Relaxed point defects in KBiO3 (P6322)

Each is one defect in a periodic cell, named by the atoms that it adds and removes. Nearby atoms may have rearranged, and its site needn't be the most stable one. Unless it was free, the lattice is the bulk crystal's, which may come from another functional.

One Bi vacancy (Bi11K12O36, charge -5), loosely relaxed in r2SCAN:
59
Lattice="8.5299 4.9247 0 0 9.8494 0 0 0 12.2865" pbc="T T T"
K 8.523 8.224 0.055
K 2.855 8.21 0.323
K 5.679 13.121 0.389
O 1.12 1.365 1.842
O 1.099 5.211 1.846
O 3.972 6.278 1.844
O 0.612 8.202 1.844
O 6.311 8.192 1.85
O 3.948 10.14 1.85
O 3.468 3.276 1.853
O 6.775 5.191 1.861
O 6.805 11.215 1.855
Bi 2.839 1.645 3.07
Bi 2.836 4.923 3.069
Bi 8.527 4.935 3.067
Bi 0.003 6.564 3.07
Bi 5.691 6.567 3.07
Bi 5.693 9.846 3.074
O 2.221 3.273 4.295
O 4.581 5.22 4.294
O 1.737 6.306 4.28
O 7.412 6.304 4.286
O 5.053 8.194 4.284
O 1.736 10.139 4.287
O 7.429 10.144 4.3
O 4.564 11.212 4.294
O 7.923 13.127 4.296
K 2.835 8.219 5.751
K 5.697 13.13 5.821
K 8.528 8.192 6.085
K 2.755 1.63 6.742
K 0.076 6.484 6.74
K 5.696 6.659 6.732
O 1.908 3.77 7.764
O 7.96 6.297 7.757
O 7.173 9.617 7.762
O 2.329 6.605 7.942
O 4.495 8.573 7.936
O 1.709 9.48 7.949
O 4.991 11.529 8.044
O 4.659 4.693 8.055
O 7.433 13.306 8.062
Bi 2.775 4.891 9.216
Bi 8.523 5.012 9.214
Bi 2.845 8.217 9.193
Bi 5.766 9.803 9.208
Bi 5.688 13.125 9.237
O 3.556 6.616 10.375
O 1.113 8.417 10.384
O 3.881 9.627 10.373
O 4.025 3.628 10.481
O 6.824 4.522 10.494
O 6.213 11.511 10.483
O 0.513 1.403 10.665
O 1.363 4.716 10.659
O 6.603 8.658 10.652
K 2.792 1.731 11.682
K 5.788 6.53 11.692
K 8.473 11.449 11.691

One Bi vacancy (Bi11K12O36, charge -3, atomic moments summing to 1.6 μB), loosely relaxed in r2SCAN:
59
Lattice="8.5299 4.9247 0 0 9.8494 0 0 0 12.2865" pbc="T T T"
K 8.528 8.218 0.15
K 2.852 8.212 0.377
K 5.682 13.124 0.395
O 1.126 1.353 1.845
O 1.108 5.217 1.849
O 3.975 6.266 1.847
O 0.601 8.202 1.847
O 6.295 8.203 1.845
O 3.456 3.279 1.855
O 6.793 5.21 1.857
O 3.957 10.151 1.852
O 6.81 11.202 1.855
Bi 2.843 1.646 3.07
Bi 2.839 4.923 3.071
Bi 8.529 4.931 3.067
Bi 0.002 6.564 3.07
Bi 5.693 6.569 3.069
Bi 5.69 9.849 3.072
O 2.235 3.276 4.296
O 4.571 5.234 4.292
O 1.728 6.286 4.282
O 7.411 6.284 4.29
O 5.072 8.202 4.284
O 1.731 10.149 4.285
O 7.42 10.148 4.295
O 4.564 11.203 4.29
O 7.936 13.126 4.293
K 2.835 8.214 5.745
K 5.695 13.136 5.763
K 8.525 8.202 5.991
K 2.746 1.649 6.749
K 5.72 6.658 6.739
K 0.053 6.465 6.752
O 1.819 3.783 7.82
O 8.02 6.383 7.827
O 7.207 9.536 7.831
O 4.613 4.659 8.005
O 2.318 6.606 7.97
O 4.495 8.558 7.964
O 1.716 9.485 7.977
O 5.039 11.517 7.996
O 7.417 13.374 8.007
Bi 2.807 4.908 9.217
Bi 8.526 4.969 9.22
Bi 2.843 8.214 9.222
Bi 5.73 9.825 9.203
Bi 5.685 13.127 9.207
O 3.499 6.595 10.425
O 1.121 8.458 10.43
O 3.926 9.584 10.423
O 4.024 3.619 10.454
O 6.814 4.53 10.464
O 6.221 11.516 10.453
O 0.462 1.472 10.603
O 1.329 4.624 10.596
O 6.695 8.672 10.598
K 2.773 1.726 11.67
K 5.792 6.549 11.686
K 8.484 11.416 11.682

One Bi vacancy (Bi11K12O36, charge -1, atomic moments summing to 3.3 μB), loosely relaxed in r2SCAN:
59
Lattice="8.5299 4.9247 0 0 9.8494 0 0 0 12.2865" pbc="T T T"
K 8.515 8.192 0.307
K 5.693 3.312 0.435
K 2.829 8.215 0.465
O 1.129 1.337 1.837
O 3.435 3.282 1.849
O 1.104 5.23 1.844
O 6.802 5.249 1.842
O 3.972 6.255 1.84
O 0.566 8.203 1.841
O 6.268 8.21 1.838
O 3.957 10.168 1.847
O 6.809 11.191 1.849
Bi 2.835 1.648 3.069
Bi 2.832 4.926 3.069
Bi 8.52 4.933 3.069
Bi 5.681 6.575 3.066
Bi 5.679 9.854 3.072
Bi 8.52 11.491 3.074
O 2.246 3.278 4.301
O 4.55 5.258 4.298
O 1.699 6.256 4.298
O 7.395 6.277 4.296
O 5.079 8.207 4.291
O 1.716 10.163 4.291
O 7.396 10.168 4.306
O 4.546 11.191 4.294
O 7.944 13.131 4.299
K 5.682 3.297 5.673
K 2.807 8.188 5.706
K 0.009 3.299 5.832
K 5.712 6.656 6.692
K 8.49 11.368 6.748
K 2.807 11.459 6.677
O 8.087 6.438 7.794
O 1.778 3.669 7.918
O 7.404 13.475 7.948
O 4.561 4.627 7.957
O 2.234 6.569 8.028
O 4.479 8.54 7.986
O 7.312 9.392 8.012
O 1.722 9.489 7.99
O 5.121 11.507 7.956
Bi 0.018 0.02 9.211
Bi 5.695 3.297 9.179
Bi 2.844 4.905 9.219
Bi 2.833 8.201 9.247
Bi 5.702 9.841 9.211
O 4.03 3.621 10.439
O 6.806 4.632 10.4
O 6.865 8.66 10.433
O 6.231 11.548 10.434
O 0.55 1.564 10.507
O 3.404 6.559 10.481
O 1.117 8.516 10.469
O 3.964 9.526 10.463
O 1.324 4.527 10.626
K 2.846 1.705 11.746
K 5.763 6.646 11.692
K 8.484 11.414 11.726

One Bi vacancy (Bi11K12O36, charge -2, atomic moments summing to 0.8 μB), loosely relaxed in r2SCAN:
59
Lattice="8.5299 4.9247 0 0 9.8494 0 0 0 12.2865" pbc="T T T"
K 0 3.298 0.168
K 5.681 3.281 0.42
K 2.849 8.209 0.405
O 1.127 1.347 1.84
O 1.11 5.221 1.849
O 3.979 6.259 1.845
O 0.592 8.201 1.844
O 6.292 8.204 1.844
O 3.442 3.28 1.852
O 6.799 5.222 1.852
O 3.959 10.156 1.851
O 6.815 11.192 1.853
Bi 2.842 1.646 3.07
Bi 2.841 4.923 3.071
Bi 8.526 4.928 3.067
Bi 0 6.565 3.072
Bi 5.692 6.567 3.069
Bi 5.688 9.851 3.072
O 2.237 3.277 4.299
O 4.567 5.238 4.295
O 1.722 6.276 4.284
O 7.408 6.279 4.293
O 5.086 8.201 4.287
O 1.722 10.159 4.286
O 7.416 10.152 4.3
O 4.557 11.194 4.293
O 7.942 13.126 4.295
K 2.838 8.215 5.721
K 5.694 13.131 5.736
K 8.524 8.194 5.972
K 5.727 6.652 6.744
K 2.743 1.653 6.752
K 0.054 6.457 6.751
O 1.781 3.757 7.917
O 8.016 6.429 7.922
O 7.252 9.517 7.932
O 4.608 4.641 7.991
O 2.334 6.602 7.964
O 4.493 8.576 7.959
O 1.707 9.47 7.966
O 5.052 11.516 7.987
O 7.402 13.37 7.99
Bi 2.848 4.934 9.221
Bi 8.521 4.919 9.204
Bi 2.845 8.215 9.217
Bi 5.687 9.847 9.214
Bi 5.685 13.128 9.211
O 3.491 6.605 10.438
O 1.128 8.472 10.438
O 3.921 9.572 10.439
O 0.473 1.51 10.508
O 4.029 3.635 10.462
O 6.826 4.524 10.466
O 1.289 4.612 10.507
O 6.747 8.648 10.492
O 6.201 11.517 10.465
K 2.773 1.729 11.673
K 5.801 6.566 11.678
K 8.484 11.417 11.68

One interstitial O atom (Bi12K12O37, charge -2), loosely relaxed in r2SCAN:
61
Lattice="8.5299 4.9247 0 0 9.8494 0 0 0 12.2865" pbc="T T T"
K 2.8 8.098 0.489
K 0.064 3.389 0.621
K 5.663 13.082 0.657
O 7.067 10.875 1.639
O 3.088 3.328 1.677
O 1.247 5.421 1.745
O 6.867 5.319 1.804
O 4.068 6.228 1.789
O 0.526 8.26 1.771
O 1.213 1.367 1.883
O 6.264 8.266 1.861
O 3.839 9.943 1.932
Bi 2.878 4.939 3.012
Bi 0.001 6.597 2.992
O 5.14 12.083 2.971
Bi 0.046 0.058 3.055
Bi 5.735 6.62 3.058
Bi 5.639 9.978 3.112
Bi 3.01 11.504 3.135
O 1.714 6.265 4.242
O 2.399 3.324 4.339
O 4.57 5.292 4.27
O 7.398 6.238 4.308
O 7.4 10.287 4.313
O 8 13.144 4.261
O 5.288 8.186 4.353
O 1.624 10.297 4.355
O 4.201 10.566 4.707
K 5.574 12.915 5.42
K 0.007 3.313 5.535
K 2.926 8.312 5.504
K 5.689 6.496 6.544
K 0.031 6.626 6.532
K 2.732 1.654 6.639
O 1.679 3.627 7.984
O 4.542 4.615 7.996
O 2.24 6.56 7.996
O 7.949 6.583 7.962
O 4.557 8.483 7.98
O 1.695 9.503 7.964
O 7.414 9.572 7.978
O 5.06 11.5 7.975
O 7.364 13.449 7.968
Bi 5.661 3.278 9.203
Bi 2.831 4.921 9.231
Bi 8.512 4.923 9.194
Bi 2.836 8.202 9.193
Bi 8.51 8.218 9.204
Bi 5.671 9.852 9.181
O 0.565 1.65 10.423
O 3.948 3.558 10.434
O 1.106 4.603 10.447
O 6.797 4.598 10.43
O 3.432 6.576 10.44
O 1.13 8.526 10.422
O 6.793 8.511 10.41
O 3.948 9.542 10.408
O 6.255 11.493 10.418
K 8.511 11.52 11.781
K 5.735 6.579 11.86
K 2.799 11.443 11.891

One interstitial Bi atom (Bi13K12O36, charge +5), loosely relaxed in r2SCAN:
61
Lattice="8.5299 4.9247 0 0 9.8494 0 0 0 12.2865" pbc="T T T"
Bi 8.528 14.772 0.034
K 5.52 3.203 0.62
K 0.007 3.46 0.622
K 2.998 8.106 0.623
O 1.108 1.108 1.553
O 7.014 5.327 1.552
O 0.409 8.334 1.556
O 3.198 3.275 1.718
O 1.233 5.431 1.719
O 4.095 6.052 1.716
O 6.192 8.204 1.799
O 4 10.221 1.803
O 6.854 11.118 1.8
Bi 2.842 4.925 3.033
Bi 5.61 6.619 3.023
Bi 8.521 11.402 3.02
Bi 2.928 11.529 3.022
Bi 0 0.001 3.13
Bi 5.686 9.852 3.087
O 2.212 3.264 4.224
O 4.59 5.216 4.23
O 1.725 6.314 4.215
O 7.353 6.263 4.167
O 1.742 10.206 4.173
O 7.962 13.089 4.171
O 5.066 8.202 4.276
O 7.431 10.13 4.271
O 4.577 11.225 4.27
K 5.679 3.28 5.706
K 2.853 8.207 5.702
K 8.525 8.212 5.701
K 5.703 6.573 6.629
K 2.835 11.473 6.629
K 8.524 11.502 6.625
O 4.568 8.489 8.043
O 7.432 9.575 8.05
O 1.723 3.551 8.103
O 4.61 4.66 8.118
O 2.214 6.584 8.106
O 5.054 11.503 8.052
O 7.974 6.606 8.173
O 1.742 9.502 8.185
O 7.357 13.449 8.175
Bi 0 0.002 9.234
Bi 5.687 9.85 9.232
Bi 2.847 4.923 9.296
Bi 2.934 8.167 9.306
Bi 8.521 8.305 9.302
Bi 5.609 13.079 9.308
O 6.852 8.582 10.518
O 4.016 9.46 10.529
O 6.2 11.492 10.521
O 4.079 3.77 10.607
O 1.234 4.415 10.608
O 3.208 6.57 10.611
O 0.395 1.516 10.807
O 7.014 4.509 10.801
O 1.114 8.743 10.807
K 0.001 6.386 11.709
K 5.535 6.659 11.707
K 2.995 11.571 11.708

O in place of one K atom (Bi12K11O37, charge +1), loosely relaxed in r2SCAN:
60
Lattice="8.5299 4.9247 0 0 9.8494 0 0 0 12.2865" pbc="T T T"
K 0.004 3.32 0.506
K 5.797 3.438 0.543
K 2.831 8.215 0.545
O 3.451 3.322 1.747
O 1.201 5.323 1.735
O 4.103 6.253 1.83
O 4.01 10.199 1.831
O 6.875 11.221 1.783
O 1.138 1.355 1.949
O 6.308 8.214 1.91
O 0.552 8.288 1.856
O 6.903 5.311 2.32
Bi 2.933 1.72 3.04
Bi 2.878 4.951 3.003
Bi 0.061 6.573 3.012
Bi 5.741 9.94 3.057
Bi 5.621 6.694 3.192
Bi 0.193 9.817 3.27
O 2.307 3.338 4.238
O 1.826 6.347 4.167
O 7.491 10.149 4.208
O 4.662 11.324 4.236
O 1.941 10.187 4.335
O 4.563 5.316 4.352
O 5.071 8.333 4.351
O 8.144 13.071 4.408
O 7.534 6.078 5.005
K 2.763 8.215 5.748
K 5.812 13.168 5.683
O 8.334 6.76 6.029
K 0.23 6.009 6.423
K 2.686 1.813 6.54
K 5.38 6.654 6.64
O 7.883 6.497 7.42
O 1.617 3.742 7.916
O 1.732 9.514 7.93
O 7.341 13.231 7.937
O 4.493 4.6 8
O 2.263 6.586 8.029
O 7.226 9.597 7.961
O 4.481 8.545 8.078
O 4.9 11.488 8.08
Bi 8.478 14.637 9.001
Bi 8.444 8.342 9.072
Bi 5.601 3.269 9.208
Bi 2.803 4.941 9.264
Bi 2.794 8.211 9.275
Bi 5.581 9.884 9.289
O 0.437 1.645 10.03
O 6.76 4.7 10.265
O 1.059 4.544 10.433
O 6.787 8.5 10.393
O 1.042 8.577 10.4
O 3.947 3.639 10.494
O 3.302 6.579 10.533
O 6.21 11.533 10.488
O 3.91 9.497 10.553
K 2.698 1.676 11.728
K 0.012 6.574 11.763
K 5.63 6.608 11.775

O in place of one K atom (Bi12K11O37, charge +3), loosely relaxed in r2SCAN:
60
Lattice="8.5299 4.9247 0 0 9.8494 0 0 0 12.2865" pbc="T T T"
K 5.723 3.412 0.533
K 8.476 8.202 0.538
K 2.882 8.254 0.48
O 3.937 6.205 1.737
O 0.548 8.154 1.739
O 1.204 1.3 1.79
O 3.406 3.306 1.79
O 1.076 5.223 1.821
O 6.186 8.26 1.863
O 3.966 10.176 1.9
O 6.796 11.231 1.863
O 6.893 5.431 2.196
Bi 2.787 4.918 3.022
Bi 5.456 6.697 3.024
Bi 0.199 9.762 2.975
Bi 8.526 11.472 3.048
Bi 2.899 1.711 3.07
Bi 5.68 9.94 3.131
O 1.777 6.374 4.181
O 2.221 3.315 4.269
O 4.555 5.284 4.261
O 1.747 10.242 4.29
O 7.418 10.187 4.301
O 4.558 11.26 4.34
O 8.064 13.194 4.285
O 5.085 8.251 4.357
O 7.549 6.034 5.046
K 2.698 8.318 5.736
K 5.796 13.143 5.659
O 8.401 6.568 5.886
K 0.216 6.035 6.502
K 2.771 1.826 6.609
K 5.274 6.635 6.601
O 7.974 6.622 7.104
O 7.249 9.351 7.903
O 7.383 13.459 7.937
O 1.66 3.75 8.024
O 4.539 4.598 7.987
O 4.481 8.601 8.006
O 5.066 11.502 7.969
O 2.286 6.607 8.061
O 1.694 9.581 8.069
Bi 5.641 3.272 9.183
Bi 5.624 9.888 9.223
Bi 0.012 3.543 9.261
Bi 2.907 4.976 9.299
Bi 2.87 8.22 9.283
Bi 0.011 9.623 9.289
O 0.364 1.671 10.076
O 6.804 4.582 10.435
O 6.315 11.526 10.38
O 4.01 3.611 10.479
O 3.498 6.608 10.493
O 1.17 8.479 10.547
O 6.857 8.654 10.492
O 3.967 9.556 10.499
O 1.202 4.624 10.564
K 2.729 1.701 11.745
K 5.75 6.626 11.784
K 8.474 11.451 11.868

O in place of one K atom (Bi12K11O37, charge -1), loosely relaxed in r2SCAN:
60
Lattice="8.5299 4.9247 0 0 9.8494 0 0 0 12.2865" pbc="T T T"
K 5.726 3.308 0.489
K 2.892 8.246 0.496
K 8.527 8.235 0.51
O 0.6 8.174 1.743
O 1.214 1.353 1.775
O 3.457 3.318 1.791
O 1.158 5.253 1.812
O 4.007 6.267 1.824
O 6.267 8.235 1.829
O 4.022 10.231 1.797
O 6.868 11.17 1.784
O 6.848 5.302 1.86
Bi 2.902 1.69 3.039
Bi 2.868 4.939 3.045
Bi 0.026 6.562 3.033
Bi 0.103 9.813 2.958
Bi 5.665 6.616 3.072
Bi 5.714 9.889 3.055
O 1.79 6.35 4.21
O 1.835 10.101 4.174
O 4.611 11.256 4.248
O 7.969 13.139 4.217
O 2.283 3.315 4.254
O 4.595 5.232 4.289
O 5.047 8.264 4.27
O 7.426 10.196 4.256
O 7.44 6.156 4.483
O 8.081 7.234 5.089
K 2.823 8.258 5.761
K 5.753 13.068 5.755
K 1.925 1.771 6.425
K 0.371 5.65 6.409
K 5.834 6.782 6.638
O 1.653 3.706 8.062
O 4.579 4.72 8.062
O 2.217 6.601 8.068
O 7.973 6.564 8.081
O 4.521 8.521 8.079
O 7.322 9.526 8.088
O 1.712 9.582 8.089
O 4.975 11.517 8.062
O 7.41 13.408 8.052
Bi 5.661 3.303 9.222
Bi 8.504 4.92 9.299
Bi 2.834 4.959 9.29
Bi 2.81 8.232 9.278
Bi 8.489 8.228 9.291
Bi 5.633 9.887 9.287
O 0.516 1.664 10.542
O 3.978 3.634 10.488
O 1.131 4.581 10.538
O 6.782 4.595 10.502
O 3.384 6.605 10.526
O 1.122 8.543 10.532
O 6.796 8.576 10.539
O 3.942 9.528 10.53
O 6.215 11.537 10.497
K 2.833 1.694 11.797
K 5.689 6.586 11.818
K 8.509 11.482 11.795

O in place of one K atom (Bi12K11O37, charge -3), loosely relaxed in r2SCAN:
60
Lattice="8.5299 4.9247 0 0 9.8494 0 0 0 12.2865" pbc="T T T"
K 5.603 3.239 0.446
K 2.822 8.169 0.368
K 8.435 8.21 0.364
O 6.759 5.199 1.742
O 6.179 8.165 1.741
O 1.086 1.314 1.779
O 3.342 3.238 1.773
O 1.052 5.202 1.781
O 3.918 6.207 1.758
O 0.534 8.157 1.756
O 3.896 10.148 1.776
O 6.793 11.132 1.752
Bi 2.783 1.617 3.032
Bi 2.773 4.884 3.003
Bi 5.632 6.514 2.978
Bi 5.627 9.831 2.97
Bi 8.481 11.458 3.01
Bi 8.487 14.736 2.973
O 2.152 3.247 4.229
O 4.506 5.188 4.186
O 7.364 6.21 4.169
O 1.693 6.298 4.187
O 5.079 8.178 4.195
O 1.706 10.051 4.195
O 7.355 10.117 4.207
O 4.543 11.209 4.203
O 7.852 13.094 4.195
K 2.969 8.086 5.732
K 5.673 3.448 5.753
K 7.332 8.074 5.929
K 0.006 6.442 6.623
K 2.532 1.875 6.728
O 1.215 4.173 7.544
O 4.449 4.494 7.925
O 2.246 6.567 7.926
O 7.974 6.518 7.952
O 4.52 8.498 7.957
O 1.659 9.477 7.957
O 7.301 9.584 8.048
O 5.032 11.466 7.99
O 7.337 13.379 8.015
Bi 2.704 4.777 9.124
O 2.217 2.66 9.222
Bi 0.075 3.249 9.152
Bi 5.582 3.251 9.232
Bi 2.811 8.135 9.164
Bi 5.633 9.795 9.233
Bi 8.485 14.743 9.224
O 0.958 4.745 10.39
O 3.303 6.498 10.382
O 1.152 8.542 10.445
O 6.809 8.465 10.402
O 6.861 4.388 10.494
O 3.927 9.422 10.462
O 6.065 11.452 10.51
O 0.184 1.569 10.594
O 4.134 3.908 10.607
K 2.76 1.697 11.569
K 5.646 6.425 11.58
K 8.398 11.586 11.693

O in place of one K atom (Bi12K11O37, charge +2, atomic moments summing to 0.9 μB), loosely relaxed in r2SCAN:
60
Lattice="8.5299 4.9247 0 0 9.8494 0 0 0 12.2865" pbc="T T T"
K 5.771 3.45 0.528
K 2.843 8.247 0.479
K 8.486 8.202 0.487
O 3.985 6.214 1.743
O 1.175 1.314 1.849
O 3.44 3.305 1.775
O 1.112 5.235 1.77
O 0.532 8.206 1.757
O 6.206 8.241 1.85
O 6.817 11.225 1.811
O 3.969 10.173 1.879
O 6.905 5.407 2.29
Bi 2.81 4.921 3.001
Bi 0.017 6.546 3.008
Bi 2.91 1.712 3.059
Bi 5.484 6.709 3.065
Bi 0.211 9.768 3.091
Bi 5.701 9.942 3.087
O 1.798 6.37 4.145
O 2.248 3.322 4.25
O 7.448 10.16 4.241
O 4.552 5.309 4.286
O 1.828 10.212 4.313
O 4.605 11.291 4.294
O 8.094 13.125 4.316
O 5.085 8.285 4.35
O 7.588 5.994 5.236
K 2.734 8.265 5.735
K 5.815 13.183 5.678
O 8.414 6.549 6.135
K 0.218 6.073 6.457
K 2.753 1.818 6.567
K 5.328 6.664 6.623
O 7.895 6.521 7.403
O 1.643 3.755 7.938
O 7.256 9.537 7.939
O 4.531 4.603 7.991
O 2.293 6.609 8.026
O 4.488 8.598 8.034
O 1.711 9.557 7.993
O 4.989 11.51 8.023
O 7.39 13.314 7.964
Bi 8.501 8.399 9.139
Bi 5.63 3.272 9.201
Bi 8.522 14.598 9.157
Bi 2.855 4.963 9.263
Bi 2.84 8.227 9.269
Bi 5.615 9.905 9.255
O 0.421 1.664 10.067
O 6.788 4.66 10.349
O 6.831 8.565 10.421
O 3.982 3.643 10.479
O 1.133 4.58 10.475
O 3.407 6.599 10.493
O 1.12 8.53 10.481
O 3.944 9.536 10.517
O 6.249 11.539 10.458
K 2.724 1.704 11.739
K 5.682 6.629 11.769
K 8.515 11.467 11.805

O in place of one K atom (Bi12K11O37, charge -4, atomic moments summing to 0.8 μB), relaxed in r2SCAN:
60
Lattice="8.5299 4.9247 0 0 9.8494 0 0 0 12.2865" pbc="T T T"
K 2.829 8.17 0.39
K 8.429 8.206 0.378
K 5.596 3.238 0.466
O 6.761 5.198 1.734
O 3.917 6.198 1.747
O 0.538 8.155 1.746
O 6.168 8.162 1.727
O 6.798 11.139 1.744
O 1.088 1.316 1.769
O 3.335 3.233 1.767
O 1.046 5.203 1.767
O 3.888 10.158 1.766
Bi 2.778 1.617 3.036
Bi 2.765 4.884 3.002
Bi 5.63 6.514 2.978
Bi 5.624 9.834 2.97
Bi 8.484 11.46 3.008
Bi 8.492 14.736 2.97
O 2.132 3.245 4.233
O 4.502 5.183 4.189
O 7.365 6.207 4.173
O 1.695 6.31 4.193
O 5.087 8.177 4.207
O 1.709 10.049 4.205
O 7.359 10.128 4.215
O 4.536 11.221 4.214
O 7.853 13.094 4.2
K 5.674 3.441 5.73
K 2.97 8.099 5.714
K 7.363 8.081 5.902
K 0.014 6.431 6.602
K 2.522 1.896 6.73
O 1.207 4.195 7.544
O 4.451 4.488 7.922
O 7.979 6.515 7.945
O 2.248 6.572 7.921
O 4.521 8.493 7.959
O 1.666 9.485 7.964
O 7.294 9.585 8.042
O 5.023 11.465 7.997
O 7.341 13.371 8.015
Bi 0.084 3.249 9.147
Bi 2.699 4.769 9.118
Bi 5.584 3.249 9.233
Bi 2.814 8.129 9.163
Bi 5.635 9.789 9.232
Bi 8.485 14.741 9.226
O 2.213 2.658 9.259
O 0.947 4.761 10.384
O 3.312 6.492 10.375
O 1.153 8.533 10.442
O 6.808 8.452 10.393
O 6.864 4.383 10.493
O 3.926 9.42 10.461
O 6.073 11.447 10.507
O 0.17 1.561 10.594
O 4.146 3.91 10.608
K 2.754 1.699 11.593
K 5.65 6.416 11.6
K 8.399 11.59 11.718

O in place of one Bi atom (Bi11K12O37, charge +1, atomic moments summing to 1.7 μB), loosely relaxed in r2SCAN:
60
Lattice="8.5299 4.9247 0 0 9.8494 0 0 0 12.2865" pbc="T T T"
K 0.042 3.332 0.452
K 2.811 8.231 0.54
K 5.718 13.14 0.576
O 1.135 1.327 1.825
O 6.819 5.284 1.815
O 3.98 6.246 1.838
O 0.535 8.198 1.838
O 6.246 8.216 1.814
O 3.978 10.199 1.835
O 6.839 11.142 1.841
O 3.422 3.288 1.867
O 1.123 5.261 1.862
Bi 2.831 1.643 3.073
Bi 2.835 4.93 3.087
Bi 8.517 4.927 3.061
Bi 5.68 6.579 3.058
Bi 5.683 9.85 3.075
Bi 8.518 11.488 3.092
O 2.257 3.273 4.32
O 4.54 5.284 4.312
O 1.678 6.222 4.335
O 7.378 6.25 4.284
O 5.133 8.204 4.307
O 1.705 10.159 4.279
O 7.38 10.18 4.334
O 4.528 11.156 4.312
O 7.946 13.127 4.309
K 5.648 3.296 5.617
K 2.847 8.17 5.579
K 8.508 8.152 5.706
K 2.723 11.42 6.518
K 5.587 6.534 6.631
K 8.506 11.41 6.625
O 7.998 6.405 7.634
O 1.725 9.32 7.792
O 7.296 13.336 7.923
O 4.505 8.568 8.039
O 4.955 11.658 7.95
O 4.386 4.654 8.112
O 2.137 6.417 8.136
O 1.896 3.159 8.44
O 7.326 9.269 8.507
Bi 8.507 4.955 8.906
O 0.769 2.842 9.216
Bi 5.677 3.434 9.233
Bi 2.704 8.138 9.207
Bi 5.279 10.082 9.215
Bi 2.807 4.925 9.531
O 7.038 8.764 9.758
O 1.006 1.718 10.026
O 6.881 4.787 10.304
O 1.005 8.655 10.331
O 6.209 11.505 10.393
O 3.461 6.707 10.521
O 3.763 9.562 10.491
O 4.165 3.695 10.651
O 1.278 4.641 10.783
K 5.737 6.618 11.817
K 8.516 11.593 11.807
K 2.842 1.762 11.909

O in place of one Bi atom (Bi11K12O37, charge +3), loosely relaxed in r2SCAN:
60
Lattice="8.5299 4.9247 0 0 9.8494 0 0 0 12.2865" pbc="T T T"
K 5.72 3.402 0.632
K 2.776 8.244 0.644
K 0.059 3.239 0.692
O 1.203 1.247 1.805
O 3.373 3.294 1.821
O 1.128 5.332 1.786
O 6.87 5.399 1.773
O 4.001 6.235 1.771
O 0.463 8.234 1.804
O 6.232 8.265 1.826
O 6.807 11.19 1.845
O 3.962 10.191 1.891
Bi 2.823 4.961 3.029
Bi 5.667 6.607 3.031
Bi 2.83 1.681 3.094
Bi 8.51 4.962 3.064
Bi 5.672 9.889 3.095
Bi 8.513 11.522 3.061
O 4.524 5.282 4.244
O 2.228 3.338 4.287
O 7.311 6.211 4.315
O 1.692 6.271 4.276
O 5.113 8.226 4.301
O 7.387 10.22 4.328
O 4.516 11.19 4.343
O 8.029 13.155 4.326
O 1.622 10.324 4.356
K 5.723 3.353 5.503
K 2.757 8.318 5.481
K 8.453 8.154 5.562
K 5.391 6.576 6.425
K 2.823 1.73 6.501
K 8.527 11.497 6.516
O 5.135 11.639 7.818
O 4.324 8.598 7.868
O 4.544 4.612 7.995
O 1.705 9.6 8
O 7.473 13.507 7.973
O 2.131 6.449 8.155
O 7.369 6.623 8.189
O 1.689 3.356 8.47
O 7.238 8.904 8.716
Bi 5.418 9.989 9.011
O 6.882 7.536 9.138
Bi 0.017 0.087 9.206
Bi 5.795 3.352 9.178
Bi 2.743 8.188 9.246
Bi 3.008 4.947 9.355
O 0.819 3.185 9.629
O 1.045 1.881 10.273
O 6.318 11.428 10.263
O 4.142 3.599 10.495
O 6.87 4.699 10.451
O 1.135 8.687 10.507
O 4.059 9.402 10.453
O 1.229 4.215 10.563
O 3.337 6.605 10.57
K 5.691 6.717 11.868
K 8.506 11.522 11.859
K 3.089 11.446 11.972

O in place of one Bi atom (Bi11K12O37, charge -1), loosely relaxed in r2SCAN:
60
Lattice="8.5299 4.9247 0 0 9.8494 0 0 0 12.2865" pbc="T T T"
K 8.524 8.216 0.155
K 2.832 8.216 0.354
K 5.687 3.293 0.467
O 1.109 1.385 1.88
O 3.45 3.283 1.867
O 1.087 5.198 1.884
O 6.796 5.229 1.868
O 3.969 6.282 1.854
O 0.597 8.205 1.852
O 6.329 8.205 1.89
O 3.948 10.143 1.864
O 6.807 11.201 1.873
Bi 2.842 1.646 3.087
Bi 2.839 4.932 3.075
Bi 8.528 4.931 3.076
Bi 5.685 6.57 3.089
Bi 5.682 9.853 3.084
Bi 8.528 11.498 3.09
O 2.331 3.285 4.334
O 4.545 5.267 4.312
O 7.356 6.193 4.338
O 1.704 6.253 4.311
O 5.122 8.203 4.324
O 1.704 10.194 4.316
O 7.362 10.246 4.346
O 4.537 11.166 4.317
O 7.974 13.134 4.316
K 8.526 8.208 5.465
K 5.69 3.285 5.609
K 2.835 8.215 5.655
K 2.94 1.714 6.812
K 5.683 6.458 6.816
K 8.413 11.537 6.828
O 1.314 3.662 7.855
O 4.258 4.306 7.909
O 2.298 6.528 7.923
O 8.181 6.886 7.867
O 4.572 8.589 7.944
O 7.564 9.155 7.886
O 1.655 9.536 7.935
O 5.509 11.398 7.924
O 7.268 13.864 7.913
O 8.525 8.222 8.448
Bi 2.831 8.21 9.126
Bi 5.675 3.294 9.215
Bi 0.042 0.079 9.341
Bi 2.75 4.938 9.337
Bi 5.701 9.781 9.363
O 3.622 6.644 10.304
O 1.068 8.302 10.29
O 3.787 9.679 10.316
O 4.028 3.636 10.483
O 6.798 4.545 10.481
O 6.189 11.549 10.496
O 0.586 1.471 10.621
O 1.251 4.718 10.592
O 6.654 8.603 10.616
K 2.819 1.751 11.809
K 5.765 6.538 11.809
K 8.443 11.438 11.81
